Relaxed structures from a DFT study of these cases:
- Si in place of one Ni atom in the top plane of the Ni-terminated δ-Ni2Si(100) surface; axes b < a < c
- Si in place of one Ni atom 0.7 Å below the Ni-terminated δ-Ni2Si(100) surface; axes b < a < c
- Si in place of one Ni atom 3.8 Å below the Ni-terminated δ-Ni2Si(100) surface; axes b < a < c
- Si in place of one Ni atom 4.4 Å below the Ni-terminated δ-Ni2Si(100) surface; axes b < a < c

They can include metastable forms, forms that only their symmetry keeps from distorting, and reference structures, such as a clean host or a free molecule. Many lattices were held, and may come from another functional. Learned potentials proposed many of the starting structures, and made any amorphous part.

A slab (39 Ni and 21 Si atoms), relaxed in rev-vdW-DF2 with the first 24 atoms held:
60
Lattice="7.9554 0 0 -3.4654 6.5672 0 0 0 25.6" pbc="T T F"
Ni 0.833 1.489 5.5
Ni -0.9 4.773 5.5
Ni 3.056 2.662 6.145
Ni 1.323 5.945 6.145
Si 6.811 0.446 6.372
Si 5.078 3.729 6.372
Si 2.833 0.446 6.732
Si 1.101 3.729 6.732
Ni -0.922 2.662 6.958
Ni -2.655 5.945 6.958
Ni 4.811 1.489 7.603
Ni 3.078 4.773 7.603
Ni 1.412 1.794 8.006
Ni -0.321 5.078 8.006
Ni 7.145 0.622 8.652
Ni 5.412 3.905 8.652
Si 3.39 2.838 8.878
Si 1.657 6.122 8.878
Si -0.588 2.838 9.238
Si -2.321 6.122 9.238
Ni 3.167 0.622 9.464
Ni 1.434 3.905 9.464
Ni 5.39 1.794 10.109
Ni 3.657 5.078 10.109
Ni 0.822 1.484 10.533
Ni -0.91 4.767 10.533
Ni 3.055 2.66 11.142
Ni 1.321 5.946 11.142
Si 6.811 0.447 11.388
Si 5.08 3.729 11.388
Si 2.824 0.441 11.741
Si 1.093 3.725 11.74
Ni -0.915 2.666 12.015
Ni -2.653 5.946 12.014
Ni 4.802 1.484 12.593
Ni 3.064 4.766 12.579
Ni 1.411 1.791 13.033
Ni -0.325 5.079 13.033
Ni 7.155 0.637 13.66
Ni 5.43 3.905 13.659
Si 3.396 2.848 13.887
Si 1.669 6.122 13.887
Si -0.605 2.83 14.322
Si -2.331 6.116 14.312
Ni 3.155 0.616 14.443
Ni 1.419 3.898 14.477
Ni 3.63 5.063 15.004
Ni 5.358 1.778 15.067
Ni 0.883 1.551 15.581
Ni -0.821 4.779 15.581
Ni 3.095 2.603 16.145
Ni 1.296 6.012 16.145
Si 6.832 0.391 16.503
Si 5.045 3.777 16.507
Si 2.772 0.414 16.729
Ni -0.991 2.625 16.84
Si 1.095 3.727 16.795
Ni -2.652 5.947 16.771
Ni 3.07 4.769 17.345
Si 4.847 1.507 17.533

A slab (39 Ni and 21 Si atoms), relaxed in rev-vdW-DF2 with the first 24 atoms held:
60
Lattice="7.9554 0 0 -3.4654 6.5672 0 0 0 25.6" pbc="T T F"
Ni 0.833 1.489 5.5
Ni -0.9 4.773 5.5
Ni 3.056 2.662 6.145
Ni 1.323 5.945 6.145
Si 6.811 0.446 6.372
Si 5.078 3.729 6.372
Si 2.833 0.446 6.732
Si 1.101 3.729 6.732
Ni -0.922 2.662 6.958
Ni -2.655 5.945 6.958
Ni 4.811 1.489 7.603
Ni 3.078 4.773 7.603
Ni 1.412 1.794 8.006
Ni -0.321 5.078 8.006
Ni 7.145 0.622 8.652
Ni 5.412 3.905 8.652
Si 3.39 2.838 8.878
Si 1.657 6.122 8.878
Si -0.588 2.838 9.238
Si -2.321 6.122 9.238
Ni 3.167 0.622 9.464
Ni 1.434 3.905 9.464
Ni 5.39 1.794 10.109
Ni 3.657 5.078 10.109
Ni 0.844 1.511 10.533
Ni -0.876 4.769 10.533
Ni 3.073 2.671 11.144
Ni 1.341 5.955 11.145
Si 6.82 0.465 11.361
Si 5.1 3.724 11.364
Si 1.119 3.739 11.747
Si 2.849 0.454 11.754
Ni -2.638 5.954 11.917
Ni -0.89 2.678 12.025
Ni 4.803 1.486 12.597
Ni 3.087 4.776 12.601
Ni 1.454 1.828 13.065
Ni -0.27 5.095 13.065
Ni 7.176 0.652 13.606
Ni 5.458 3.911 13.611
Si 3.443 2.869 13.953
Si 1.712 6.148 13.952
Si -2.279 6.142 14.145
Si -0.55 2.854 14.352
Ni 1.457 3.917 14.528
Ni 3.178 0.628 14.551
Ni 5.411 1.801 15.022
Ni 3.761 5.132 15.043
Ni 0.874 1.303 15.635
Ni -1.025 4.906 15.633
Ni 3.012 2.691 16.181
Ni 1.324 5.894 16.181
Si 5.058 3.655 16.649
Si 6.738 0.469 16.657
Ni -0.868 2.689 16.707
Si 2.914 0.487 16.89
Si 1.139 3.75 16.871
Ni 4.852 1.512 17.42
Ni 3.266 4.87 17.449
Si -2.601 5.972 17.36

A slab (39 Ni and 21 Si atoms), relaxed in rev-vdW-DF2 with the first 24 atoms held:
60
Lattice="7.9554 0 0 -3.4654 6.5672 0 0 0 25.6" pbc="T T F"
Ni 0.833 1.489 5.5
Ni -0.9 4.773 5.5
Ni 3.056 2.662 6.145
Ni 1.323 5.945 6.145
Si 6.811 0.446 6.372
Si 5.078 3.729 6.372
Si 2.833 0.446 6.732
Si 1.101 3.729 6.732
Ni -0.922 2.662 6.958
Ni -2.655 5.945 6.958
Ni 4.811 1.489 7.603
Ni 3.078 4.773 7.603
Ni 1.412 1.794 8.006
Ni -0.321 5.078 8.006
Ni 7.145 0.622 8.652
Ni 5.412 3.905 8.652
Si 3.39 2.838 8.878
Si 1.657 6.122 8.878
Si -0.588 2.838 9.238
Si -2.321 6.122 9.238
Ni 3.167 0.622 9.464
Ni 1.434 3.905 9.464
Ni 5.39 1.794 10.109
Ni 3.657 5.078 10.109
Ni 0.852 1.499 10.506
Ni -0.945 4.748 10.537
Ni 3.067 2.668 11.146
Ni 1.298 5.933 11.147
Si 6.806 0.443 11.331
Si 5.085 3.733 11.549
Si 2.815 0.435 11.743
Si 1.081 3.721 11.743
Ni -0.918 2.639 11.99
Ni -2.671 5.962 11.989
Ni 4.791 1.498 12.567
Ni 3.074 4.752 12.567
Ni 1.386 1.781 13.012
Ni -0.433 5.02 13.01
Ni 7.139 0.62 13.58
Si 3.458 2.875 13.845
Si 1.6 6.092 13.82
Si -0.66 2.825 14.275
Si -2.373 6.071 14.274
Ni 3.115 0.636 14.422
Ni 1.416 3.855 14.421
Ni 5.397 1.652 14.994
Ni 3.543 5.165 14.994
Ni -0.719 4.869 15.457
Ni 0.793 1.468 15.621
Si 5.217 3.803 15.584
Ni 3.101 2.687 16.112
Ni 1.347 5.958 16.088
Si 2.809 0.439 16.757
Si 6.824 0.453 16.8
Ni -1.078 2.787 16.832
Si 1.08 3.714 16.757
Ni -2.64 5.748 16.832
Ni 4.801 1.457 17.431
Ni 3.045 4.784 17.431
Si 4.892 3.631 18.021

A slab (39 Ni and 21 Si atoms), relaxed in rev-vdW-DF2 with the first 24 atoms held:
60
Lattice="7.9554 0 0 -3.4654 6.5672 0 0 0 25.6" pbc="T T F"
Ni 0.833 1.489 5.5
Ni -0.9 4.773 5.5
Ni 3.056 2.662 6.145
Ni 1.323 5.945 6.145
Si 6.811 0.446 6.372
Si 5.078 3.729 6.372
Si 2.833 0.446 6.732
Si 1.101 3.729 6.732
Ni -0.922 2.662 6.958
Ni -2.655 5.945 6.958
Ni 4.811 1.489 7.603
Ni 3.078 4.773 7.603
Ni 1.412 1.794 8.006
Ni -0.321 5.078 8.006
Ni 7.145 0.622 8.652
Ni 5.412 3.905 8.652
Si 3.39 2.838 8.878
Si 1.657 6.122 8.878
Si -0.588 2.838 9.238
Si -2.321 6.122 9.238
Ni 3.167 0.622 9.464
Ni 1.434 3.905 9.464
Ni 5.39 1.794 10.109
Ni 3.657 5.078 10.109
Ni 0.78 1.461 10.538
Ni -0.912 4.766 10.62
Ni 3.034 2.65 11.113
Ni 1.309 5.938 11.133
Si 6.789 0.435 11.38
Si 5.033 3.706 11.397
Si 2.802 0.467 11.734
Si 1.101 3.691 11.733
Ni -0.944 2.673 12.093
Ni -2.658 5.922 12.093
Ni 4.751 1.463 12.592
Ni 3.023 4.738 12.592
Ni 1.337 1.755 13.011
Si -0.672 4.893 13.129
Ni 7.092 0.595 13.634
Ni 5.298 3.846 13.696
Si 3.255 2.768 13.923
Si 1.674 6.13 13.937
Ni 3.026 0.432 14.329
Ni 1.197 3.897 14.329
Si -0.812 2.661 14.492
Si -2.593 6.039 14.492
Ni 5.162 1.681 15.073
Ni 3.435 4.955 15.073
Ni 0.835 1.492 15.569
Ni -0.971 4.737 15.561
Ni 2.938 2.603 16.139
Ni 1.182 5.874 16.136
Si 2.702 0.384 16.755
Ni -1.077 2.567 16.795
Si 0.973 3.661 16.755
Ni -2.823 5.876 16.794
Si 4.873 3.625 16.94
Si 6.584 0.329 16.995
Ni 4.641 1.402 17.479
Ni 2.908 4.688 17.48
